Relaxed structures from a DFT study of Na on Al's site in InAl7N8 (Cm)

They can include metastable forms and reference structures, such as a clean host or a free molecule. Learned potentials proposed many of the starting structures, and made any amorphous part.

A periodic cell (Al27In4N32Na, charge +4), relaxed in HSE06:
64
Lattice="-5.0701 6.3149 5.4776 5.0701 6.3149 -5.4776 -5.1002 6.3149 -5.4806" pbc="T T T"
Al 0.016 10.744 -8.43
N -0.436 12.627 -7.843
N -0.776 9.463 -7.422
Al -2.649 9.447 -7.301
Al -2.651 15.808 -7.305
Na -2.849 12.627 -7.053
N -0.477 12.644 -6.672
In 5.023 6.315 -5.473
N -3.213 9.481 -5.451
In -0.03 9.494 -5.482
N -3.212 15.78 -5.452
Al -0.064 6.315 -5.437
N 1.877 6.315 -5.445
N 2.048 9.511 -5.445
Al -2.573 7.836 -4.56
Al 2.483 7.902 -4.558
N -5.81 8.051 -4.576
N -5.81 17.208 -4.575
N -0.728 7.798 -4.507
N -5.743 10.926 -4.422
N -0.765 11.124 -4.36
N -5.743 14.334 -4.421
Al -2.514 10.669 -4.243
Al -2.514 14.591 -4.244
Al -5.055 8.2 -2.952
N 1.767 4.547 -2.839
Al -0.097 4.729 -2.776
Al -0.092 7.901 -2.776
N 1.769 8.075 -2.835
N -3.217 4.708 -2.74
N -3.218 7.922 -2.74
Al -5.153 11.073 -2.66
Al -5.153 14.186 -2.66
N -3.25 11.01 -2.624
Al -0.067 11.025 -2.602
N -3.25 14.25 -2.624
N -0.733 6.315 -1.981
Al -2.661 6.315 -1.855
N -5.847 9.483 -1.945
N -0.756 12.629 -1.949
N -0.656 3.201 -1.804
N -0.657 9.428 -1.804
Al -7.635 12.63 -1.805
N -5.724 12.63 -1.795
Al -2.63 12.63 -1.783
Al -2.543 3.203 -1.741
Al -2.544 9.426 -1.741
Al -0.064 3.196 -0.017
In -0.366 6.315 0.015
In -5.102 9.45 -0.006
N -3.024 9.433 0.033
Al -0.063 9.434 -0.018
N -8.128 12.63 -0.006
N -3.112 6.314 0.094
Al -4.964 6.315 0.583
Al -2.586 11.043 0.914
Al -7.643 11.109 0.916
Al -2.556 4.678 1.034
Al -2.556 7.951 1.033
N -5.798 11.146 0.97
N -5.835 7.821 1.12
N -3.233 4.769 2.793
N -3.234 7.862 2.792
Al -5.137 7.918 2.877

A periodic cell (Al27In4N32Na, charge +1, net moment 3 μB), relaxed in HSE06:
64
Lattice="-5.0701 6.3149 5.4776 5.0701 6.3149 -5.4776 -5.1002 6.3149 -5.4806" pbc="T T T"
Al -0.004 10.999 -8.223
N -0.733 9.474 -7.436
Al -2.61 9.416 -7.292
Na -2.574 12.63 -7.305
N -0.314 12.63 -7.266
N 1.923 6.315 -5.457
N -3.168 9.473 -5.456
In 0.008 9.474 -5.489
N 2.108 9.5 -5.491
N -3.168 15.788 -5.456
Al -0.033 6.316 -5.447
Al -5.121 9.474 -5.447
Al -5.12 15.786 -5.447
N -3.087 12.63 -5.12
Al 2.548 7.917 -4.589
N -0.695 7.787 -4.502
Al -2.562 7.885 -4.547
N -5.752 7.999 -4.473
N -5.751 10.934 -4.466
N -0.663 11.152 -4.463
N -5.751 14.327 -4.466
N -5.752 17.261 -4.473
Al -2.531 10.981 -4.45
Al -2.531 14.28 -4.45
N 1.773 4.49 -2.877
N 1.773 8.142 -2.877
Al -0.104 4.724 -2.755
Al -0.104 7.907 -2.754
N -3.164 4.713 -2.733
Al -5.073 7.947 -2.746
N -3.163 7.918 -2.733
Al -5.106 11.039 -2.723
N -3.196 11.014 -2.675
Al -0.021 11.07 -2.713
Al -5.106 14.222 -2.723
N -3.196 14.246 -2.675
N -0.71 6.315 -1.978
N -5.803 9.472 -1.959
N -0.725 12.631 -1.96
N -0.601 3.148 -1.809
Al -2.506 3.169 -1.82
Al -2.636 6.315 -1.827
Al -7.68 9.53 -1.815
Al -2.505 9.463 -1.821
N -0.601 9.483 -1.808
Al -7.575 12.631 -1.825
N -5.66 12.63 -1.818
Al -2.611 12.63 -1.835
In -0.051 6.316 -0.015
N -2.961 9.446 -0.013
In -5.062 9.472 -0.011
N -8.063 12.63 -0.007
Al -5.045 6.316 0.1
N -3.109 6.315 0.053
Al -2.522 11.029 0.888
Al -7.631 11.061 0.931
Al -2.528 4.728 0.969
N -5.733 7.794 1.014
Al -2.527 7.902 0.969
N -5.765 11.159 0.975
N -3.176 4.78 2.769
Al -5.091 7.876 2.765
N -3.176 7.852 2.769
In -5.062 6.316 5.467

A periodic cell (Al27In4N32Na, charge +3, net moment 3 μB), relaxed in HSE06:
64
Lattice="-5.0701 6.3149 5.4776 5.0701 6.3149 -5.4776 -5.1002 6.3149 -5.4806" pbc="T T T"
Al -0.03 10.87 -8.363
N -0.528 12.641 -7.789
N -0.762 9.47 -7.434
Al -2.652 9.483 -7.336
Na -3 12.667 -7.156
N -0.885 12.65 -6.592
In 5.029 6.305 -5.454
N -3.191 9.483 -5.455
In -0.036 9.497 -5.503
N 2.046 9.512 -5.451
Al -0.052 6.303 -5.436
N 1.892 6.31 -5.441
N -3.193 15.756 -5.448
Al -2.576 7.847 -4.568
Al 2.52 7.903 -4.613
N -5.787 8.05 -4.558
N -5.791 17.203 -4.561
N -0.724 7.798 -4.524
N -5.751 10.915 -4.418
N -5.749 14.324 -4.424
Al -2.484 10.703 -4.28
N -0.715 11.107 -4.33
Al -2.478 14.548 -4.26
Al -5.068 8.077 -2.891
N 1.737 8.183 -2.897
N 1.771 4.548 -2.839
Al -0.05 4.691 -2.784
Al -0.155 7.912 -2.784
N -3.216 4.702 -2.733
N -3.192 7.923 -2.744
Al -5.129 11.053 -2.672
Al -5.139 14.2 -2.672
N -3.226 11.017 -2.648
Al -0.039 11.04 -2.594
N -3.232 14.238 -2.637
N -0.715 6.305 -2.006
Al -2.679 6.308 -1.864
N -5.814 9.461 -1.941
N -0.741 12.629 -1.927
Al -2.537 3.202 -1.753
N -0.655 3.185 -1.781
Al -2.533 9.432 -1.757
N -0.638 9.437 -1.793
Al -7.672 9.525 -1.791
Al -7.608 12.629 -1.799
N -5.695 12.622 -1.798
Al -2.616 12.625 -1.786
Al -0.038 3.193 0
In -0.4 6.302 0.004
N -3 9.432 0.013
Al -0.052 9.431 0.009
In -5.072 9.453 0.006
N -8.117 12.62 0.002
N -3.114 6.313 0.084
Al -5.024 6.319 0.461
Al -7.644 11.096 0.937
Al -2.562 4.683 1.031
Al -2.567 7.953 1.042
Al -2.579 11.025 0.963
N -5.8 11.14 0.968
N -5.782 7.838 1.155
N -3.204 4.755 2.806
N -3.2 7.84 2.813
Al -5.096 7.91 2.889

A periodic cell (Al27In4N32Na, charge -2), relaxed in DD-RSH-CAM:
64
Lattice="-5.0701 6.3149 5.4776 5.0701 6.3149 -5.4776 -5.1002 6.3149 -5.4806" pbc="T T T"
Al -0.001 11.043 -8.193
N -0.739 9.482 -7.437
Al -2.649 9.467 -7.341
Na -2.509 12.63 -7.337
N -0.247 12.631 -7.271
Al -2.648 15.794 -7.341
N -3.011 6.315 -5.473
N 1.919 6.315 -5.452
In 5.048 6.315 -5.472
N -3.172 9.48 -5.459
In 0.003 9.478 -5.484
N 2.106 9.516 -5.503
In -5.07 12.631 -5.511
N -3.172 15.781 -5.46
Al -0.032 6.315 -5.444
Al -5.125 9.475 -5.435
Al -5.125 15.786 -5.435
N -3.041 12.631 -5.198
N -0.702 7.782 -4.511
Al -2.56 7.9 -4.548
Al 2.51 7.943 -4.523
N -5.763 8.007 -4.458
N -5.756 10.939 -4.463
Al -2.558 11.062 -4.477
N -0.66 11.154 -4.453
Al -2.558 14.2 -4.477
N -5.755 14.322 -4.464
N -5.763 17.254 -4.458
N 1.767 4.51 -2.869
N 1.768 8.122 -2.87
N -3.15 4.686 -2.75
Al -0.043 4.726 -2.758
N -3.149 7.944 -2.75
Al -0.042 7.905 -2.759
Al -5.071 7.904 -2.716
Al -5.105 11.025 -2.725
N -3.197 11.009 -2.661
Al -0.012 11.068 -2.716
Al -5.105 14.236 -2.725
N -3.197 14.25 -2.661
N -0.738 6.316 -1.984
N -5.809 9.465 -1.96
N -0.726 12.631 -1.958
N -0.602 3.134 -1.795
Al -2.497 3.167 -1.826
Al -2.689 6.315 -1.828
Al -2.496 9.464 -1.825
N -0.602 9.496 -1.796
Al -7.586 12.631 -1.815
N -5.665 12.631 -1.82
Al -2.619 12.63 -1.827
Al -5.072 6.315 0.047
N -2.964 9.43 -0.026
In -5.067 9.468 -0.006
N -3.104 6.316 0.073
Al -7.63 11.046 0.931
Al -2.524 4.74 0.972
N -5.73 7.791 1.024
Al -2.523 7.891 0.972
Al -2.56 11.003 0.955
N -5.772 11.164 0.968
N -3.169 4.798 2.782
N -3.17 7.834 2.782
Al -5.082 7.878 2.76

A periodic cell (Al27In4N32Na, charge -1, net moment 1 μB), relaxed in DD-RSH-CAM:
64
Lattice="-5.0701 6.3149 5.4776 5.0701 6.3149 -5.4776 -5.1002 6.3149 -5.4806" pbc="T T T"
Al -0.01 11.044 -8.196
N -0.736 9.477 -7.445
Al -2.642 9.46 -7.35
Na -2.538 12.631 -7.304
N -0.284 12.631 -7.259
Al -2.641 15.802 -7.35
N 1.918 6.316 -5.451
In 5.049 6.316 -5.477
N -3.171 9.475 -5.466
In 0.008 9.475 -5.498
N 2.109 9.511 -5.504
N -3.172 15.786 -5.466
Al -0.033 6.316 -5.448
Al -5.129 9.464 -5.446
Al -5.129 15.798 -5.447
N -3.102 12.631 -5.078
Al -2.557 7.886 -4.553
N -0.699 7.788 -4.518
Al 2.515 7.935 -4.52
N -5.761 8.005 -4.462
N -5.742 10.938 -4.472
N -0.661 11.161 -4.471
N -5.742 14.323 -4.472
N -5.761 17.256 -4.462
Al -2.525 10.964 -4.445
Al -2.525 14.298 -4.445
N 1.778 4.519 -2.856
N 1.778 8.112 -2.856
N -3.156 4.688 -2.754
Al -0.037 4.718 -2.774
N -3.156 7.944 -2.754
Al -0.036 7.913 -2.774
Al -5.08 7.903 -2.718
Al -5.11 11.028 -2.725
N -3.196 11.024 -2.677
Al -0.01 11.072 -2.721
Al -5.11 14.233 -2.725
N -3.196 14.238 -2.677
N -0.737 6.316 -2.016
N -5.806 9.469 -1.968
N -0.725 12.631 -1.964
Al -2.686 6.316 -1.851
N -0.602 3.134 -1.809
Al -2.495 3.172 -1.825
Al -2.495 9.46 -1.825
N -0.603 9.497 -1.81
Al -7.586 12.631 -1.826
N -5.663 12.631 -1.827
Al -2.61 12.631 -1.812
In -0.086 6.316 -0.062
Al -5.031 6.315 0.04
N -2.961 9.435 -0.026
In -5.062 9.472 -0.021
N -8.082 12.63 -0.009
N -3.084 6.316 0.058
Al -7.628 11.06 0.925
Al -2.523 4.733 0.968
N -5.73 7.784 1.006
Al -2.522 7.899 0.968
Al -2.556 11.011 0.958
N -5.77 11.158 0.96
N -3.169 4.795 2.768
N -3.169 7.836 2.768
Al -5.08 7.874 2.756

A periodic cell (Al27In4N32Na, net moment 2 μB), relaxed in DD-RSH-CAM:
64
Lattice="-5.0701 6.3149 5.4776 5.0701 6.3149 -5.4776 -5.1002 6.3149 -5.4806" pbc="T T T"
Al 0.007 11.046 -8.193
N -0.727 9.486 -7.431
Al -2.593 9.398 -7.276
Na -2.55 12.621 -7.304
N -0.306 12.624 -7.259
Al -2.644 15.798 -7.347
Al -0.038 6.322 -5.45
N -3.166 9.479 -5.454
In 0.017 9.476 -5.48
N 2.113 9.51 -5.502
N -3.165 15.782 -5.462
N 1.919 6.317 -5.45
Al -5.13 9.468 -5.437
Al -5.116 15.797 -5.444
N -3.105 12.63 -5.093
N -0.697 7.788 -4.507
Al -2.554 7.88 -4.535
Al 2.527 7.939 -4.523
N -5.754 8.004 -4.465
N -5.743 10.941 -4.469
N -0.659 11.156 -4.464
N -5.742 14.335 -4.462
N -5.752 17.267 -4.461
Al -2.523 10.98 -4.438
Al -2.526 14.285 -4.446
N 1.75 4.457 -2.895
N 1.781 8.094 -2.856
Al -0.148 4.734 -2.759
Al -0.037 7.918 -2.764
N -3.14 4.695 -2.748
Al -5.086 7.903 -2.72
N -3.161 7.94 -2.741
Al -5.109 11.023 -2.723
N -3.194 11.019 -2.672
Al -0.013 11.073 -2.714
Al -5.102 14.235 -2.719
N -3.193 14.24 -2.676
N -0.726 6.324 -1.991
N -5.813 9.467 -1.968
N -0.724 12.632 -1.958
N -0.598 3.146 -1.815
Al -2.503 3.165 -1.82
Al -2.682 6.325 -1.839
Al -2.5 9.457 -1.819
N -0.606 9.495 -1.799
Al -7.582 12.626 -1.825
N -5.662 12.632 -1.828
Al -2.607 12.633 -1.822
In -0.006 0.012 -0.003
Al -5.042 6.311 0.046
In -0.072 6.324 -0.037
N -2.973 9.445 -0.007
In -5.081 9.466 -0.03
N -8.071 12.633 -0.008
N -3.084 6.32 0.064
Al -2.512 11.029 0.864
Al -7.63 11.058 0.918
Al -2.523 4.73 0.974
N -5.728 7.788 1.011
Al -2.517 7.902 0.968
N -5.764 11.158 0.963
N -3.173 4.797 2.77
Al -5.09 7.87 2.76
N -3.172 7.864 2.769

A periodic cell (Al27In4N32Na, charge +2), relaxed in DD-RSH-CAM:
64
Lattice="-5.0701 6.3149 5.4776 5.0701 6.3149 -5.4776 -5.1002 6.3149 -5.4806" pbc="T T T"
Al 0.049 11.031 -8.193
Na -2.22 12.893 -7.493
N -0.75 9.508 -7.421
Al -2.641 15.839 -7.384
N -0.085 12.637 -7.262
Al -2.578 9.305 -7.114
N -3.429 11.66 -6.108
Al -0.018 6.325 -5.452
N 1.931 6.345 -5.503
In -5.043 6.371 -5.482
In 0.026 9.486 -5.458
N 2.114 9.538 -5.494
Al -5.09 15.819 -5.46
N -3.151 15.813 -5.483
Al -5.131 9.426 -5.396
N -3.177 9.237 -5.347
Al -2.494 7.778 -4.473
N -0.652 7.779 -4.51
Al 2.506 7.973 -4.526
Al -2.543 10.79 -4.514
N -5.717 10.949 -4.481
N -0.723 11.184 -4.487
N -5.703 14.376 -4.455
N -5.748 17.296 -4.455
N -5.789 7.982 -4.432
Al -2.465 14.566 -4.338
N 1.748 8.15 -2.872
N -3.107 4.657 -2.77
Al -0.057 7.936 -2.752
N -3.185 11.056 -2.755
Al -5.015 7.951 -2.735
N -3.143 7.97 -2.731
Al -5.102 11.048 -2.737
Al -0.022 11.097 -2.73
Al -5.114 14.25 -2.705
N -3.197 14.256 -2.699
Al -0.285 4.823 -2.645
N -0.882 6.41 -1.985
N -5.801 9.483 -1.971
N -0.706 12.655 -1.95
Al -2.485 9.467 -1.867
Al -2.583 12.656 -1.899
N -0.585 3.148 -1.798
Al -2.491 3.183 -1.781
Al -2.831 6.348 -1.806
N -0.606 9.541 -1.79
Al -7.571 12.631 -1.834
N -5.652 12.646 -1.828
N 1.549 4.732 -1.703
In -0.198 6.374 -0.057
In -5.066 9.474 -0.04
N -2.968 9.47 -0.017
N -8.027 12.589 -0.009
Al -5.013 6.31 0.066
N -3.079 6.356 0.13
Al -2.375 11.089 0.514
Al -7.569 11.081 0.927
Al -2.509 4.75 0.986
N -5.783 7.783 0.997
Al -2.497 7.941 0.994
N -5.671 11.154 1.022
N -3.178 4.825 2.759
Al -5.077 7.885 2.764
N -3.17 7.913 2.775

A periodic cell (Al27In4N32Na, charge +4), relaxed in DD-RSH-CAM:
64
Lattice="-5.0701 6.3149 5.4776 5.0701 6.3149 -5.4776 -5.1002 6.3149 -5.4806" pbc="T T T"
Al 0.025 10.751 -8.429
N -0.45 12.623 -7.823
N -0.766 9.472 -7.415
Al -2.622 9.398 -7.268
Al -2.673 15.781 -7.342
Na -2.872 12.57 -7.105
N -0.484 12.638 -6.672
N -3.054 6.326 -5.481
In 5.023 6.327 -5.468
In -0.014 9.489 -5.467
N 2.058 9.515 -5.452
N -3.208 15.791 -5.453
Al -0.064 6.327 -5.435
N 1.881 6.32 -5.439
N -3.208 9.492 -5.447
N -5.808 8.059 -4.572
N -5.807 17.213 -4.569
Al -2.565 7.835 -4.544
N -0.726 7.801 -4.496
Al 2.473 7.919 -4.507
N -5.746 10.933 -4.423
N -0.757 11.125 -4.352
N -5.75 14.351 -4.416
Al -2.509 14.599 -4.251
Al -2.503 10.673 -4.232
N 1.736 4.455 -2.886
Al -5.072 8.195 -2.946
Al -0.162 4.729 -2.779
Al -0.032 7.922 -2.776
N 1.796 8.036 -2.803
N -3.211 4.714 -2.743
N -3.23 7.922 -2.735
Al -5.154 11.078 -2.664
Al -5.145 14.19 -2.663
N -3.248 11.013 -2.62
Al -0.058 11.027 -2.596
N -3.244 14.254 -2.63
N -0.724 6.324 -1.994
N -5.851 9.494 -1.955
Al -2.656 6.322 -1.859
N -0.756 12.629 -1.942
N -0.653 3.198 -1.803
N -0.662 9.435 -1.794
Al -7.636 12.627 -1.806
N -5.721 12.639 -1.796
Al -2.629 12.636 -1.781
Al -2.542 3.202 -1.74
Al -2.543 9.422 -1.742
Al -0.07 3.2 -0.008
In -0.402 6.33 0.013
N -3.034 9.429 0.032
Al -0.053 9.439 -0.017
In -5.118 9.452 -0.024
N -3.117 6.317 0.097
Al -4.975 6.316 0.576
Al -2.569 11.04 0.854
Al -7.644 11.109 0.902
Al -2.56 4.673 1.043
Al -2.556 7.951 1.031
N -5.798 11.151 0.962
N -5.828 7.826 1.124
N -3.23 4.787 2.799
N -3.233 7.874 2.793
Al -5.141 7.912 2.879

A periodic cell (Al27In4N32Na, charge +1, net moment 3 μB), relaxed in DD-RSH-CAM:
64
Lattice="-5.0701 6.3149 5.4776 5.0701 6.3149 -5.4776 -5.1002 6.3149 -5.4806" pbc="T T T"
Al -0.002 11.039 -8.196
N -0.73 9.481 -7.438
Al -2.595 9.389 -7.282
Na -2.601 12.63 -7.314
N -0.352 12.63 -7.267
Al -0.045 6.315 -5.452
N -3.165 9.478 -5.456
In 0.002 9.483 -5.492
N 2.103 9.505 -5.487
N -3.165 15.782 -5.456
N 1.921 6.316 -5.439
Al -5.12 9.472 -5.441
Al -5.121 15.789 -5.441
N -3.095 12.631 -5.105
Al 2.568 7.926 -4.616
N -0.689 7.791 -4.506
Al -2.554 7.882 -4.546
N -5.744 8 -4.463
N -5.744 10.933 -4.462
N -0.658 11.16 -4.464
N -5.743 14.328 -4.462
N -5.744 17.261 -4.463
Al -2.52 10.978 -4.439
Al -2.519 14.283 -4.439
N 1.764 4.457 -2.896
N 1.764 8.174 -2.896
Al -0.137 4.717 -2.755
Al -0.137 7.914 -2.755
N -3.147 4.701 -2.739
Al -5.072 7.907 -2.719
N -3.147 7.93 -2.739
Al -5.102 11.03 -2.719
N -3.193 11.021 -2.673
Al -0.02 11.08 -2.717
Al -5.102 14.231 -2.719
N -3.193 14.24 -2.673
N -0.697 6.316 -1.982
N -5.801 9.465 -1.96
N -0.727 12.63 -1.954
N -0.601 3.142 -1.808
Al -2.507 3.165 -1.818
Al -2.661 6.316 -1.833
Al -2.507 9.466 -1.818
N -0.601 9.489 -1.809
Al -7.665 9.557 -1.804
Al -7.582 12.63 -1.825
N -5.664 12.63 -1.826
Al -2.608 12.631 -1.824
In -0.078 6.315 -0.013
N -2.967 9.441 -0.009
In -5.069 9.463 -0.015
N -8.064 12.63 -0.006
Al -5.051 6.315 0.051
N -3.096 6.316 0.052
Al -2.502 11.02 0.862
Al -7.624 11.063 0.932
Al -2.52 4.736 0.967
N -5.728 7.786 1.014
Al -2.52 7.895 0.967
N -5.759 11.155 0.972
N -3.174 4.777 2.767
Al -5.09 7.866 2.761
N -3.174 7.854 2.767
In -5.063 6.315 5.47

A periodic cell (Al27In4N32Na, charge +3, net moment 3 μB), relaxed in DD-RSH-CAM:
64
Lattice="-5.0701 6.3149 5.4776 5.0701 6.3149 -5.4776 -5.1002 6.3149 -5.4806" pbc="T T T"
Al -0.025 10.872 -8.357
N -0.515 12.641 -7.773
N -0.76 9.469 -7.438
Al -2.651 9.476 -7.341
Na -2.979 12.665 -7.24
N -0.897 12.652 -6.586
N -3.193 9.479 -5.453
In -0.037 9.496 -5.501
N 2.048 9.513 -5.454
Al -0.056 6.306 -5.435
N 1.892 6.311 -5.437
In 5.026 6.305 -5.449
N -3.192 15.76 -5.448
Al -2.575 7.842 -4.57
Al 2.523 7.912 -4.619
N -5.79 17.2 -4.55
N -0.726 7.797 -4.519
N -5.788 8.05 -4.547
N -5.756 10.918 -4.421
N -5.748 14.323 -4.425
Al -2.479 10.686 -4.271
N -0.717 11.109 -4.33
Al -2.467 14.569 -4.249
Al -5.065 8.075 -2.884
N 1.729 8.199 -2.903
N 1.762 4.524 -2.85
Al -0.052 4.687 -2.783
Al -0.168 7.916 -2.78
N -3.21 4.699 -2.733
N -3.187 7.93 -2.746
Al -5.134 11.053 -2.674
Al -5.14 14.2 -2.672
N -3.229 11.016 -2.647
Al -0.04 11.042 -2.597
N -3.232 14.238 -2.636
N -0.715 6.306 -2.003
Al -2.686 6.311 -1.864
N -5.815 9.462 -1.943
N -0.741 12.628 -1.926
Al -2.532 3.202 -1.754
N -0.651 3.182 -1.777
Al -2.533 9.433 -1.753
N -0.64 9.441 -1.79
Al -7.671 9.537 -1.792
Al -7.611 12.632 -1.799
N -5.696 12.621 -1.799
Al -2.614 12.623 -1.784
Al -0.042 3.189 0.006
In -0.398 6.305 0.005
N -2.997 9.426 0.014
Al -0.056 9.434 0.013
In -5.072 9.455 0.008
N -8.118 12.619 0.001
N -3.119 6.308 0.084
Al -5.025 6.317 0.461
Al -7.639 11.102 0.939
Al -2.567 4.686 1.031
Al -2.564 7.942 1.036
Al -2.576 11.015 0.962
N -5.799 11.145 0.971
N -5.78 7.836 1.158
N -3.205 4.759 2.81
N -3.198 7.838 2.81
Al -5.096 7.906 2.89
